Relaxed structures from a DFT study of interstitial F at the prismatic ⟨a⟩ edge dislocation in Ru (P63/mmc)

They can include metastable forms and reference structures, such as a clean host or a free molecule. Learned potentials proposed many of the starting structures, and made any amorphous part.

The defect in the dipole's cell (FRu648), relaxed in PBEsol with the first 422 atoms held:
649
Lattice="36.5623 0 0 1.2785 27.9945 0 0 0 8.4954" pbc="T T T"
Ru 16.396 1.511 0.001
Ru 13.59 1.647 0.001
Ru 35.95 1.571 0.001
Ru 2.203 1.706 0.001
Ru 5.069 1.844 0.001
Ru 10.767 1.772 0.001
Ru 7.897 1.909 0.001
Ru 20.654 3.629 0.001
Ru 17.89 3.741 0.001
Ru 31.65 3.666 0.001
Ru 34.426 3.784 0.001
Ru 0.657 3.914 0.001
Ru 15.121 3.865 0.001
Ru 12.313 3.998 0.001
Ru 3.474 4.056 0.001
Ru 9.509 4.143 0.001
Ru 6.395 4.243 0.001
Ru 22.066 5.915 0.001
Ru 24.777 5.869 0.001
Ru 27.488 5.876 0.001
Ru 30.207 5.932 0.001
Ru 19.352 6 0.001
Ru 32.933 6.026 0.001
Ru 16.627 6.112 0.001
Ru 35.669 6.143 0.001
Ru 13.882 6.231 0.001
Ru 1.887 6.271 0.001
Ru 4.671 6.44 0
Ru 8.126 6.424 0.002
Ru 11.076 6.373 0.001
Ru 23.445 8.224 0.001
Ru 26.122 8.202 0.002
Ru 28.802 8.229 0.001
Ru 20.774 8.295 0.001
Ru 31.477 8.304 0.001
Ru 18.115 8.397 0.001
Ru 34.137 8.417 0.001
Ru 15.479 8.521 0.001
Ru 36.764 8.554 0.001
Ru 2.775 8.739 0.001
Ru 12.884 8.674 0.001
Ru 5.314 8.927 0
Ru 10.343 8.872 0.001
Ru 7.816 8.973 0
Ru 24.787 10.545 0.002
Ru 27.44 10.544 0.001
Ru 22.142 10.601 0.001
Ru 30.089 10.6 0.002
Ru 19.509 10.702 0.001
Ru 32.725 10.705 0.001
Ru 16.89 10.828 0.001
Ru 35.343 10.842 0.001
Ru 1.378 11.002 0.001
Ru 14.286 10.968 0.001
Ru 11.699 11.111 0
Ru 3.963 11.15 0
Ru 9.12 11.232 0
Ru 6.54 11.268 0
Ru 20.863 13.015 0.002
Ru 18.256 13.143 0.001
Ru 33.964 13.14 0.001
Ru 15.657 13.281 0.001
Ru 36.562 13.297 0.001
Ru 2.6 13.446 0.001
Ru 13.059 13.422 0.001
Ru 10.453 13.534 0
Ru 5.211 13.555 0
Ru 7.834 13.588 0
Ru 17.01 15.596 0.001
Ru 1.245 15.732 0.001
Ru 14.404 15.726 0.001
Ru 3.868 15.844 0.001
Ru 11.784 15.834 0.001
Ru 6.508 15.903 0
Ru 9.151 15.898 0
Ru 15.769 18.034 0.001
Ru 2.503 18.141 0.001
Ru 13.133 18.141 0.001
Ru 5.159 18.216 0.001
Ru 7.822 18.243 0
Ru 10.483 18.217 0.001
Ru 1.092 20.422 0.001
Ru 14.523 20.439 0.001
Ru 3.776 20.514 0.001
Ru 11.845 20.524 0.001
Ru 6.469 20.566 0.001
Ru 9.158 20.57 0.001
Ru 15.982 22.708 0.001
Ru 2.343 22.786 0.001
Ru 13.249 22.813 0.001
Ru 5.077 22.868 0.001
Ru 7.804 22.904 0.001
Ru 10.526 22.884 0.001
Ru 37.432 25.022 0.001
Ru 3.651 25.136 0.001
Ru 14.694 25.067 0.001
Ru 6.417 25.216 0.001
Ru 9.171 25.229 0.001
Ru 11.925 25.176 0.001
Ru 16.175 27.292 0.001
Ru 2.173 27.36 0.001
Ru 13.38 27.418 0.001
Ru 4.981 27.483 0.001
Ru 10.567 27.534 0.001
Ru 7.786 27.562 0.001
Ru 14.957 0.839 2.125
Ru 34.579 0.771 2.125
Ru 0.827 0.902 2.125
Ru 3.659 1.037 2.125
Ru 12.157 0.965 2.125
Ru 6.496 1.134 2.125
Ru 9.307 1.102 2.125
Ru 19.245 2.928 2.125
Ru 16.472 3.05 2.125
Ru 33.07 2.978 2.125
Ru 35.86 3.106 2.125
Ru 2.108 3.243 2.125
Ru 13.678 3.187 2.125
Ru 10.872 3.315 2.124
Ru 4.968 3.399 2.125
Ru 7.934 3.515 2.124
Ru 23.413 5.112 2.125
Ru 26.134 5.093 2.125
Ru 28.861 5.13 2.125
Ru 20.689 5.183 2.125
Ru 31.595 5.213 2.125
Ru 17.957 5.288 2.125
Ru 34.339 5.323 2.125
Ru 0.541 5.446 2.125
Ru 15.217 5.404 2.125
Ru 12.43 5.527 2.125
Ru 3.346 5.568 2.125
Ru 6.318 5.638 2.125
Ru 9.603 5.611 2.124
Ru 24.779 7.427 2.125
Ru 27.469 7.432 2.125
Ru 22.092 7.472 2.125
Ru 30.161 7.484 2.125
Ru 19.414 7.556 2.125
Ru 32.845 7.577 2.125
Ru 16.748 7.666 2.125
Ru 35.508 7.695 2.125
Ru 1.57 7.84 2.125
Ru 14.112 7.795 2.125
Ru 4.108 8.04 2.125
Ru 6.596 8.019 2.122
Ru 11.534 7.96 2.124
Ru 9.025 8.075 2.125
Ru 23.453 9.779 2.125
Ru 26.115 9.755 2.125
Ru 28.778 9.782 2.125
Ru 20.803 9.855 2.125
Ru 31.433 9.858 2.125
Ru 18.169 9.961 2.125
Ru 34.069 9.974 2.125
Ru 15.552 10.085 2.125
Ru 36.681 10.11 2.125
Ru 12.957 10.219 2.124
Ru 2.706 10.267 2.124
Ru 5.28 10.43 2.124
Ru 10.38 10.374 2.124
Ru 7.823 10.495 2.124
Ru 22.152 12.162 2.125
Ru 19.533 12.269 2.125
Ru 32.691 12.267 2.125
Ru 16.926 12.399 2.125
Ru 35.298 12.409 2.125
Ru 14.328 12.541 2.125
Ru 1.331 12.571 2.125
Ru 3.927 12.704 2.124
Ru 11.735 12.678 2.124
Ru 6.529 12.803 2.124
Ru 9.135 12.777 2.124
Ru 18.28 14.714 2.125
Ru 15.679 14.852 2.125
Ru 36.534 14.86 2.125
Ru 2.579 14.997 2.124
Ru 13.073 14.981 2.124
Ru 5.198 15.096 2.124
Ru 7.83 15.126 2.124
Ru 10.457 15.081 2.124
Ru 17.046 17.167 2.125
Ru 1.212 17.295 2.125
Ru 14.427 17.294 2.125
Ru 3.847 17.399 2.124
Ru 11.796 17.395 2.124
Ru 6.497 17.454 2.124
Ru 9.149 17.451 2.124
Ru 15.822 19.598 2.125
Ru 2.46 19.695 2.125
Ru 13.163 19.7 2.124
Ru 5.136 19.769 2.124
Ru 7.815 19.795 2.124
Ru 10.493 19.772 2.124
Ru 14.585 21.995 2.125
Ru 3.73 22.066 2.125
Ru 6.45 22.121 2.124
Ru 9.16 22.127 2.124
Ru 11.872 22.081 2.124
Ru 2.289 24.333 2.125
Ru 16.049 24.255 2.125
Ru 5.052 24.422 2.124
Ru 10.537 24.442 2.125
Ru 13.284 24.367 2.125
Ru 7.796 24.463 2.124
Ru 14.748 26.611 2.125
Ru 37.363 26.559 2.125
Ru 3.606 26.682 2.125
Ru 11.949 26.733 2.125
Ru 6.4 26.777 2.125
Ru 9.174 26.795 2.124
Ru 16.396 1.511 4.249
Ru 13.59 1.647 4.249
Ru 35.95 1.571 4.249
Ru 2.203 1.706 4.249
Ru 5.069 1.844 4.248
Ru 10.767 1.772 4.249
Ru 7.897 1.909 4.248
Ru 20.654 3.629 4.249
Ru 17.89 3.741 4.249
Ru 31.65 3.666 4.249
Ru 34.426 3.784 4.249
Ru 0.657 3.914 4.249
Ru 15.121 3.864 4.249
Ru 12.313 3.998 4.249
Ru 3.474 4.056 4.248
Ru 9.509 4.143 4.249
Ru 6.395 4.243 4.249
Ru 22.066 5.915 4.249
Ru 24.777 5.869 4.249
Ru 27.488 5.876 4.249
Ru 30.207 5.932 4.249
Ru 19.352 6 4.249
Ru 32.933 6.026 4.249
Ru 16.627 6.112 4.249
Ru 35.669 6.143 4.249
Ru 13.882 6.231 4.248
Ru 1.887 6.271 4.248
Ru 4.671 6.439 4.248
Ru 8.126 6.424 4.25
Ru 11.076 6.373 4.249
Ru 23.445 8.224 4.249
Ru 26.122 8.202 4.249
Ru 28.802 8.229 4.249
Ru 20.774 8.295 4.249
Ru 31.477 8.304 4.249
Ru 18.115 8.397 4.249
Ru 34.137 8.417 4.249
Ru 15.479 8.521 4.249
Ru 36.764 8.554 4.249
Ru 2.775 8.739 4.248
Ru 12.884 8.674 4.248
Ru 5.314 8.927 4.248
Ru 10.343 8.872 4.249
Ru 7.816 8.973 4.247
Ru 24.787 10.545 4.249
Ru 27.44 10.544 4.249
Ru 22.142 10.601 4.249
Ru 30.089 10.6 4.249
Ru 19.509 10.702 4.249
Ru 32.725 10.705 4.249
Ru 16.89 10.828 4.249
Ru 35.343 10.842 4.249
Ru 1.378 11.002 4.248
Ru 14.286 10.968 4.249
Ru 11.699 11.111 4.248
Ru 3.963 11.15 4.248
Ru 9.12 11.232 4.248
Ru 6.54 11.268 4.248
Ru 20.863 13.015 4.249
Ru 18.256 13.143 4.249
Ru 33.964 13.14 4.249
Ru 15.657 13.281 4.249
Ru 36.562 13.297 4.249
Ru 2.6 13.446 4.248
Ru 13.059 13.422 4.248
Ru 10.453 13.534 4.248
Ru 5.211 13.555 4.248
Ru 7.834 13.588 4.248
Ru 17.01 15.596 4.249
Ru 1.245 15.732 4.248
Ru 14.404 15.726 4.248
Ru 3.868 15.844 4.248
Ru 11.784 15.834 4.248
Ru 6.508 15.903 4.248
Ru 9.151 15.898 4.248
Ru 15.769 18.034 4.249
Ru 2.503 18.141 4.248
Ru 13.133 18.141 4.248
Ru 5.159 18.216 4.248
Ru 7.822 18.243 4.248
Ru 10.483 18.217 4.248
Ru 1.092 20.422 4.249
Ru 14.523 20.439 4.248
Ru 3.776 20.514 4.248
Ru 11.845 20.524 4.248
Ru 6.469 20.566 4.248
Ru 9.158 20.57 4.248
Ru 15.982 22.708 4.249
Ru 2.343 22.786 4.249
Ru 13.249 22.813 4.248
Ru 5.077 22.868 4.248
Ru 7.804 22.904 4.248
Ru 10.526 22.884 4.248
Ru 37.432 25.022 4.249
Ru 3.651 25.136 4.249
Ru 14.694 25.067 4.249
Ru 6.417 25.216 4.248
Ru 9.171 25.229 4.248
Ru 11.925 25.176 4.248
Ru 16.175 27.292 4.249
Ru 2.173 27.36 4.249
Ru 13.38 27.418 4.249
Ru 4.981 27.483 4.249
Ru 10.567 27.534 4.248
Ru 7.786 27.562 4.248
Ru 14.957 0.839 6.372
Ru 34.579 0.771 6.373
Ru 0.827 0.902 6.372
Ru 3.659 1.037 6.372
Ru 12.157 0.965 6.373
Ru 6.496 1.134 6.372
Ru 9.307 1.102 6.372
Ru 19.245 2.928 6.373
Ru 16.472 3.05 6.373
Ru 33.07 2.978 6.373
Ru 35.86 3.106 6.372
Ru 2.108 3.243 6.372
Ru 13.678 3.187 6.373
Ru 10.872 3.315 6.372
Ru 4.968 3.399 6.372
Ru 7.934 3.515 6.372
Ru 23.413 5.112 6.373
Ru 26.134 5.093 6.373
Ru 28.861 5.13 6.373
Ru 20.689 5.183 6.373
Ru 31.595 5.213 6.373
Ru 17.957 5.288 6.373
Ru 34.339 5.323 6.372
Ru 0.541 5.446 6.372
Ru 15.217 5.404 6.373
Ru 12.43 5.527 6.373
Ru 3.346 5.568 6.373
Ru 6.318 5.638 6.373
Ru 9.602 5.611 6.372
Ru 24.779 7.427 6.373
Ru 27.469 7.432 6.373
Ru 22.092 7.472 6.373
Ru 30.161 7.484 6.373
Ru 19.414 7.556 6.373
Ru 32.845 7.577 6.372
Ru 16.748 7.666 6.373
Ru 35.508 7.695 6.373
Ru 1.57 7.84 6.373
Ru 14.112 7.795 6.372
Ru 4.108 8.04 6.372
Ru 6.596 8.019 6.37
Ru 11.534 7.96 6.372
Ru 9.025 8.075 6.372
Ru 23.453 9.779 6.373
Ru 26.115 9.755 6.373
Ru 28.778 9.782 6.373
Ru 20.803 9.855 6.373
Ru 31.433 9.858 6.373
Ru 18.169 9.961 6.373
Ru 34.069 9.974 6.373
Ru 15.552 10.085 6.372
Ru 36.681 10.11 6.372
Ru 12.957 10.219 6.372
Ru 2.706 10.267 6.372
Ru 5.28 10.43 6.371
Ru 10.38 10.374 6.372
Ru 7.823 10.495 6.371
Ru 22.152 12.162 6.373
Ru 19.533 12.269 6.373
Ru 32.691 12.267 6.373
Ru 16.926 12.399 6.372
Ru 35.298 12.409 6.372
Ru 14.328 12.541 6.372
Ru 1.331 12.571 6.372
Ru 3.927 12.704 6.372
Ru 11.735 12.678 6.372
Ru 6.529 12.803 6.371
Ru 9.135 12.777 6.371
Ru 18.28 14.714 6.372
Ru 15.679 14.852 6.372
Ru 36.534 14.86 6.372
Ru 2.579 14.997 6.372
Ru 13.073 14.981 6.372
Ru 5.198 15.096 6.371
Ru 7.83 15.126 6.372
Ru 10.457 15.081 6.371
Ru 17.046 17.167 6.372
Ru 1.212 17.295 6.372
Ru 14.427 17.294 6.372
Ru 3.847 17.399 6.372
Ru 11.796 17.395 6.372
Ru 6.497 17.454 6.372
Ru 9.149 17.451 6.372
Ru 15.822 19.598 6.372
Ru 2.46 19.695 6.372
Ru 13.163 19.7 6.372
Ru 5.136 19.769 6.372
Ru 7.815 19.795 6.372
Ru 10.493 19.772 6.372
Ru 14.585 21.995 6.372
Ru 3.73 22.066 6.372
Ru 6.45 22.121 6.372
Ru 9.16 22.127 6.372
Ru 11.872 22.081 6.372
Ru 2.289 24.333 6.372
Ru 16.049 24.255 6.372
Ru 5.052 24.422 6.372
Ru 10.537 24.442 6.372
Ru 13.284 24.367 6.372
Ru 7.796 24.463 6.372
Ru 14.748 26.611 6.372
Ru 37.363 26.559 6.372
Ru 3.606 26.682 6.372
Ru 11.949 26.733 6.372
Ru 6.4 26.777 6.372
Ru 9.174 26.795 6.372
Ru 24.767 1.182 0.001
Ru 27.538 1.204 0
Ru 21.987 1.254 0
Ru 30.343 1.324 0.002
Ru 19.187 1.39 0.001
Ru 33.145 1.446 0.001
Ru 23.404 3.544 0.001
Ru 26.141 3.525 0.001
Ru 28.882 3.571 0.001
Ru 23.479 12.913 0.002
Ru 26.106 12.87 0.002
Ru 28.74 12.9 0.004
Ru 31.357 13.002 0.003
Ru 24.797 15.217 0.002
Ru 27.411 15.194 0.007
Ru 22.2 15.315 0.001
Ru 30.012 15.299 0.007
Ru 32.605 15.433 0.005
Ru 19.608 15.456 0.001
Ru 35.202 15.588 0.002
Ru 26.106 17.475 0.005
Ru 28.659 17.59 0.01
Ru 31.24 17.721 0.01
Ru 18.38 17.905 -0.001
Ru 33.824 17.883 0.006
Ru 36.434 18.019 0.003
Ru 24.91 19.881 0.02
Ru 27.32 19.908 0.041
Ru 29.837 19.994 0.008
Ru 32.39 20.165 0.007
Ru 17.18 20.325 -0.001
Ru 35.006 20.301 0.004
Ru 24.063 22.309 0.016
Ru 30.76 22.427 0.008
Ru 18.673 22.592 0
Ru 33.486 22.553 0.004
Ru 36.19 22.677 0.003
Ru 25.865 24.497 0.042
Ru 29.099 24.625 0.019
Ru 23.015 24.7 0.001
Ru 31.889 24.773 0
Ru 34.678 24.906 0.004
Ru 17.451 24.953 0
Ru 24.662 26.848 0.001
Ru 21.755 27.037 0.001
Ru 30.31 26.969 0.001
Ru 33.138 27.109 0.001
Ru 18.967 27.169 0
Ru 35.936 27.237 0.001
Ru 28.19 22.099 0.132
Ru 23.38 0.439 2.125
Ru 26.145 0.401 2.124
Ru 28.969 0.516 2.123
Ru 20.552 0.581 2.122
Ru 31.775 0.648 2.124
Ru 17.759 0.712 2.124
Ru 22.019 2.811 2.126
Ru 24.77 2.753 2.125
Ru 27.518 2.77 2.125
Ru 30.288 2.865 2.125
Ru 24.786 12.098 2.126
Ru 27.43 12.094 2.126
Ru 30.069 12.155 2.127
Ru 26.103 14.411 2.126
Ru 28.729 14.444 2.128
Ru 23.481 14.458 2.126
Ru 20.876 14.574 2.124
Ru 31.337 14.556 2.13
Ru 33.936 14.703 2.127
Ru 27.4 16.723 2.133
Ru 24.809 16.763 2.124
Ru 22.231 16.881 2.122
Ru 29.974 16.862 2.131
Ru 19.645 17.023 2.123
Ru 32.566 16.991 2.131
Ru 35.161 17.153 2.127
Ru 26.129 19.004 2.132
Ru 23.582 19.131 2.112
Ru 28.622 19.103 2.148
Ru 21.04 19.323 2.119
Ru 31.167 19.278 2.134
Ru 33.745 19.443 2.131
Ru 18.45 19.469 2.122
Ru 36.369 19.576 2.126
Ru 25.629 21.532 2.107
Ru 22.702 21.606 2.12
Ru 32.166 21.727 2.134
Ru 19.991 21.763 2.119
Ru 34.885 21.849 2.131
Ru 17.284 21.877 2.123
Ru 1.023 21.969 2.126
Ru 27.626 23.727 2.089
Ru 24.327 23.845 2.13
Ru 21.572 24.016 2.118
Ru 30.542 23.956 2.131
Ru 18.785 24.136 2.122
Ru 33.332 24.094 2.126
Ru 36.095 24.216 2.126
Ru 26.04 26.002 2.149
Ru 28.9 26.143 2.12
Ru 23.144 26.226 2.131
Ru 31.774 26.305 2.123
Ru 20.323 26.36 2.12
Ru 34.575 26.439 2.125
Ru 17.532 26.491 2.124
Ru 29.536 21.513 2.17
Ru 21.997 1.246 4.249
Ru 24.77 1.178 4.25
Ru 27.537 1.202 4.249
Ru 30.342 1.323 4.247
Ru 19.186 1.392 4.248
Ru 33.144 1.446 4.249
Ru 23.404 3.545 4.249
Ru 26.141 3.525 4.249
Ru 28.883 3.572 4.249
Ru 23.479 12.913 4.249
Ru 22.199 15.313 4.247
Ru 19.608 15.455 4.247
Ru 26.111 17.479 4.25
Ru 20.972 17.766 4.248
Ru 18.381 17.905 4.247
Ru 36.434 18.02 4.25
Ru 24.891 19.846 4.209
Ru 22.386 20.056 4.232
Ru 19.806 20.198 4.247
Ru 17.18 20.325 4.247
Ru 24.103 22.324 4.2
Ru 27.85 22.263 4.196
Ru 21.406 22.474 4.232
Ru 18.676 22.592 4.244
Ru 29.078 24.623 4.212
Ru 22.984 24.7 4.233
Ru 20.22 24.824 4.244
Ru 31.888 24.775 4.25
Ru 34.676 24.905 4.248
Ru 17.449 24.954 4.247
Ru 24.639 26.849 4.247
Ru 27.439 26.812 4.248
Ru 21.751 27.042 4.248
Ru 30.315 26.969 4.245
Ru 33.137 27.11 4.248
Ru 18.966 27.168 4.247
Ru 35.936 27.237 4.249
Ru 26.106 12.871 4.25
Ru 28.74 12.901 4.251
Ru 31.356 13.003 4.251
Ru 24.798 15.22 4.252
Ru 27.411 15.189 4.252
Ru 30.01 15.304 4.254
Ru 32.604 15.43 4.253
Ru 35.201 15.588 4.25
Ru 23.545 17.622 4.251
Ru 28.654 17.584 4.262
Ru 31.236 17.732 4.257
Ru 33.823 17.884 4.253
Ru 27.311 20.007 4.269
Ru 29.842 19.955 4.272
Ru 32.384 20.164 4.259
Ru 35.006 20.3 4.252
Ru 30.727 22.434 4.251
Ru 33.466 22.556 4.254
Ru 36.191 22.677 4.25
Ru 26.038 24.343 4.291
Ru 25.245 21.356 6.255
Ru 24.253 23.837 6.338
Ru 27.869 23.795 6.295
Ru 23.381 0.432 6.375
Ru 26.153 0.398 6.375
Ru 28.977 0.523 6.372
Ru 20.55 0.581 6.373
Ru 31.774 0.648 6.373
Ru 17.759 0.712 6.372
Ru 22.019 2.811 6.372
Ru 24.77 2.752 6.373
Ru 27.518 2.769 6.372
Ru 30.289 2.865 6.372
Ru 24.786 12.098 6.373
Ru 27.431 12.094 6.374
Ru 30.069 12.154 6.374
Ru 26.103 14.412 6.374
Ru 28.728 14.444 6.378
Ru 23.481 14.457 6.372
Ru 20.877 14.576 6.372
Ru 31.336 14.556 6.375
Ru 33.936 14.703 6.374
Ru 27.404 16.714 6.377
Ru 24.812 16.766 6.373
Ru 22.227 16.873 6.371
Ru 29.975 16.862 6.384
Ru 19.643 17.025 6.37
Ru 32.565 16.993 6.377
Ru 35.161 17.152 6.375
Ru 26.137 18.995 6.384
Ru 28.614 19.113 6.378
Ru 23.613 19.184 6.362
Ru 21.049 19.32 6.367
Ru 31.169 19.272 6.388
Ru 33.747 19.443 6.377
Ru 18.452 19.47 6.37
Ru 36.369 19.576 6.375
Ru 29.516 21.529 6.371
Ru 22.655 21.628 6.356
Ru 32.162 21.733 6.376
Ru 19.97 21.762 6.368
Ru 34.882 21.85 6.373
Ru 17.281 21.878 6.37
Ru 1.023 21.969 6.374
Ru 21.564 24.02 6.369
Ru 30.53 23.968 6.371
Ru 18.782 24.136 6.369
Ru 33.345 24.095 6.375
Ru 36.094 24.217 6.372
Ru 26.026 26.001 6.358
Ru 28.92 26.133 6.368
Ru 23.143 26.224 6.367
Ru 31.777 26.307 6.371
Ru 20.317 26.362 6.372
Ru 34.577 26.439 6.373
Ru 17.532 26.492 6.371
F 26.544 22.526 7.348
Ru 23.545 17.627 8.487
Ru 20.972 17.764 8.489
Ru 22.388 20.062 8.49
Ru 19.809 20.199 8.49
Ru 21.413 22.476 8.491
Ru 20.21 24.823 8.493
Ru 27.43 26.789 8.492

The defect in the perfect supercell (FRu256), relaxed in PBEsol with the first 40 atoms held:
257
Lattice="21.528 0 0 10.764 18.6438 0 0 0 8.4954" pbc="T T T"
Ru 10.762 1.553 0
Ru 10.762 6.214 0
Ru 6.726 8.544 0
Ru 14.799 8.544 0
Ru 18.835 10.874 0
Ru 21.526 10.874 0
Ru 24.217 10.874 0
Ru 20.181 13.205 0
Ru 22.872 13.205 0
Ru 21.526 15.535 0
Ru 10.766 3.108 2.124
Ru 9.42 5.439 2.124
Ru 12.111 5.439 2.124
Ru 8.075 7.769 2.124
Ru 10.766 7.769 2.124
Ru 13.457 7.769 2.124
Ru 17.493 10.1 2.124
Ru 25.566 10.1 2.124
Ru 21.53 12.43 2.124
Ru 21.53 17.091 2.124
Ru 10.762 1.553 4.248
Ru 10.762 6.214 4.248
Ru 6.726 8.544 4.248
Ru 14.799 8.544 4.248
Ru 18.835 10.874 4.248
Ru 21.526 10.874 4.248
Ru 24.217 10.874 4.248
Ru 20.181 13.205 4.248
Ru 22.872 13.205 4.248
Ru 21.526 15.535 4.248
Ru 10.766 3.108 6.372
Ru 9.42 5.439 6.372
Ru 12.111 5.439 6.372
Ru 8.075 7.769 6.372
Ru 10.766 7.769 6.372
Ru 13.457 7.769 6.372
Ru 17.493 10.1 6.372
Ru 25.566 10.1 6.372
Ru 21.53 12.43 6.372
Ru 21.53 17.091 6.372
Ru 6.734 3.888 0
Ru 9.419 3.885 0
Ru 12.104 3.884 0
Ru 14.79 3.888 0.001
Ru 8.074 6.215 0
Ru 13.45 6.215 0
Ru 18.83 6.223 0
Ru 21.526 6.223 0.001
Ru 24.222 6.224 -0.001
Ru 9.416 8.541 0
Ru 12.108 8.541 0
Ru 17.489 8.548 0
Ru 20.18 8.548 0.001
Ru 22.872 8.547 0
Ru 25.563 8.547 -0.001
Ru 10.762 10.864 0.001
Ru 16.147 10.872 0
Ru 26.905 10.873 0
Ru 14.804 13.195 0
Ru 17.493 13.202 0.001
Ru 25.56 13.203 0
Ru 28.248 13.195 0
Ru 16.153 15.531 0.001
Ru 18.838 15.534 0
Ru 24.214 15.534 0
Ru 26.9 15.531 0.002
Ru 17.501 17.865 -0.001
Ru 20.184 17.864 -0.001
Ru 22.869 17.864 0
Ru 25.551 17.866 0
F 0.004 0.003 1.556
Ru 4.082 0.789 2.117
Ru 6.758 0.781 2.125
Ru 9.426 0.778 2.123
Ru 12.106 0.778 2.124
Ru 14.774 0.781 2.126
Ru 17.451 0.791 2.118
Ru 2.724 3.14 2.117
Ru 5.403 3.119 2.124
Ru 8.083 3.111 2.124
Ru 13.449 3.111 2.125
Ru 16.128 3.119 2.124
Ru 18.806 3.14 2.118
Ru 21.529 3.124 2.126
Ru 6.735 5.444 2.124
Ru 14.796 5.444 2.124
Ru 20.177 5.448 2.122
Ru 22.881 5.447 2.122
Ru 4.056 5.462 2.125
Ru 17.477 5.462 2.125
Ru 5.387 7.774 2.123
Ru 16.145 7.774 2.124
Ru 18.838 7.774 2.125
Ru 21.53 7.775 2.123
Ru 24.221 7.775 2.124
Ru 6.727 10.095 2.124
Ru 9.419 10.091 2.125
Ru 12.113 10.091 2.124
Ru 14.805 10.095 2.124
Ru 20.184 10.102 2.124
Ru 22.875 10.102 2.124
Ru 8.064 12.404 2.126
Ru 10.765 12.407 2.124
Ru 13.468 12.405 2.125
Ru 16.152 12.427 2.125
Ru 18.841 12.429 2.124
Ru 24.219 12.429 2.124
Ru 26.907 12.427 2.125
Ru 9.411 14.717 2.118
Ru 12.122 14.716 2.118
Ru 14.806 14.75 2.122
Ru 17.499 14.758 2.123
Ru 20.186 14.759 2.124
Ru 22.874 14.759 2.124
Ru 25.561 14.758 2.124
Ru 28.253 14.75 2.122
Ru 13.47 17.082 2.126
Ru 16.158 17.092 2.122
Ru 18.844 17.089 2.124
Ru 24.216 17.089 2.125
Ru 26.9 17.093 2.122
Ru 29.59 17.084 2.124
Ru 1.603 0.926 2.22
Ru 19.928 0.925 2.218
Ru 10.766 16.795 2.218
Ru 8.082 1.555 4.25
Ru 21.527 1.566 4.239
Ru 6.735 3.888 4.25
Ru 9.419 3.885 4.248
Ru 12.104 3.885 4.248
Ru 14.789 3.888 4.25
Ru 5.387 6.222 4.25
Ru 8.074 6.215 4.248
Ru 13.45 6.215 4.248
Ru 18.831 6.221 4.246
Ru 21.526 6.218 4.244
Ru 24.222 6.221 4.246
Ru 9.416 8.54 4.248
Ru 12.107 8.541 4.248
Ru 17.489 8.547 4.248
Ru 20.18 8.547 4.247
Ru 22.873 8.547 4.247
Ru 25.563 8.547 4.248
Ru 10.762 10.863 4.25
Ru 16.146 10.872 4.248
Ru 26.905 10.873 4.248
Ru 14.803 13.197 4.246
Ru 17.492 13.203 4.247
Ru 25.56 13.203 4.247
Ru 28.249 13.196 4.246
Ru 16.149 15.533 4.244
Ru 18.839 15.534 4.247
Ru 24.214 15.534 4.247
Ru 26.903 15.533 4.244
Ru 12.12 17.86 4.239
Ru 17.499 17.866 4.246
Ru 20.184 17.865 4.248
Ru 22.869 17.864 4.248
Ru 25.553 17.866 4.246
Ru 30.931 17.858 4.238
Ru 2.737 1.58 4.298
Ru 5.405 1.56 4.252
Ru 13.441 1.555 4.25
Ru 16.119 1.558 4.253
Ru 18.786 1.58 4.298
Ru 4.054 3.901 4.252
Ru 17.47 3.901 4.252
Ru 20.177 3.898 4.252
Ru 22.875 3.897 4.252
Ru 16.137 6.222 4.25
Ru 8.067 10.863 4.25
Ru 13.457 10.864 4.25
Ru 9.409 13.18 4.253
Ru 12.114 13.179 4.252
Ru 10.761 15.479 4.297
Ru 13.464 15.525 4.252
Ru 29.589 15.524 4.252
Ru 14.812 17.861 4.252
Ru 28.239 17.862 4.252
Ru 21.531 3.126 6.35
Ru 13.472 17.083 6.35
Ru 29.588 17.083 6.35
Ru 1.365 0.788 6.354
Ru 4.065 0.775 6.373
Ru 6.741 0.778 6.373
Ru 9.425 0.777 6.372
Ru 12.107 0.777 6.372
Ru 14.79 0.778 6.373
Ru 17.468 0.777 6.374
Ru 20.167 0.787 6.353
Ru 2.704 3.132 6.373
Ru 5.395 3.115 6.374
Ru 8.08 3.11 6.372
Ru 13.451 3.11 6.372
Ru 16.137 3.114 6.374
Ru 18.826 3.131 6.371
Ru 4.044 5.449 6.373
Ru 6.734 5.443 6.372
Ru 14.798 5.442 6.373
Ru 17.487 5.448 6.372
Ru 20.183 5.452 6.371
Ru 22.877 5.452 6.37
Ru 5.385 7.773 6.372
Ru 16.146 7.773 6.372
Ru 18.838 7.774 6.371
Ru 21.529 7.774 6.37
Ru 24.222 7.775 6.372
Ru 6.726 10.097 6.372
Ru 9.419 10.094 6.372
Ru 12.112 10.094 6.373
Ru 14.805 10.096 6.372
Ru 20.185 10.101 6.372
Ru 22.875 10.101 6.372
Ru 8.069 12.42 6.373
Ru 10.766 12.418 6.374
Ru 13.462 12.42 6.372
Ru 16.152 12.427 6.371
Ru 18.841 12.43 6.372
Ru 24.219 12.43 6.372
Ru 26.908 12.427 6.372
Ru 9.407 14.739 6.374
Ru 12.124 14.738 6.371
Ru 14.813 14.753 6.371
Ru 17.497 14.758 6.37
Ru 20.186 14.759 6.372
Ru 22.874 14.759 6.372
Ru 25.562 14.758 6.371
Ru 28.246 14.753 6.371
Ru 10.765 17.071 6.353
Ru 16.16 17.086 6.37
Ru 18.844 17.089 6.372
Ru 24.216 17.089 6.372
Ru 26.9 17.085 6.371
Ru 21.526 1.638 8.386
Ru 12.181 17.823 8.386
Ru 30.872 17.824 8.389
Ru 2.713 1.566 8.475
Ru 5.402 1.556 8.492
Ru 8.081 1.555 8.494
Ru 13.444 1.555 8.494
Ru 16.124 1.556 8.494
Ru 18.811 1.567 8.474
Ru 4.048 3.9 8.492
Ru 17.475 3.9 8.494
Ru 20.181 3.895 8.493
Ru 22.87 3.894 8.495
Ru 5.387 6.221 8.494
Ru 16.138 6.221 8.494
Ru 8.069 10.865 8.494
Ru 13.456 10.866 8.494
Ru 9.409 13.186 8.494
Ru 12.115 13.184 8.494
Ru 10.763 15.507 8.474
Ru 13.464 15.53 8.493
Ru 29.589 15.529 8.494
Ru 14.808 17.859 8.495
Ru 28.244 17.86 8.494
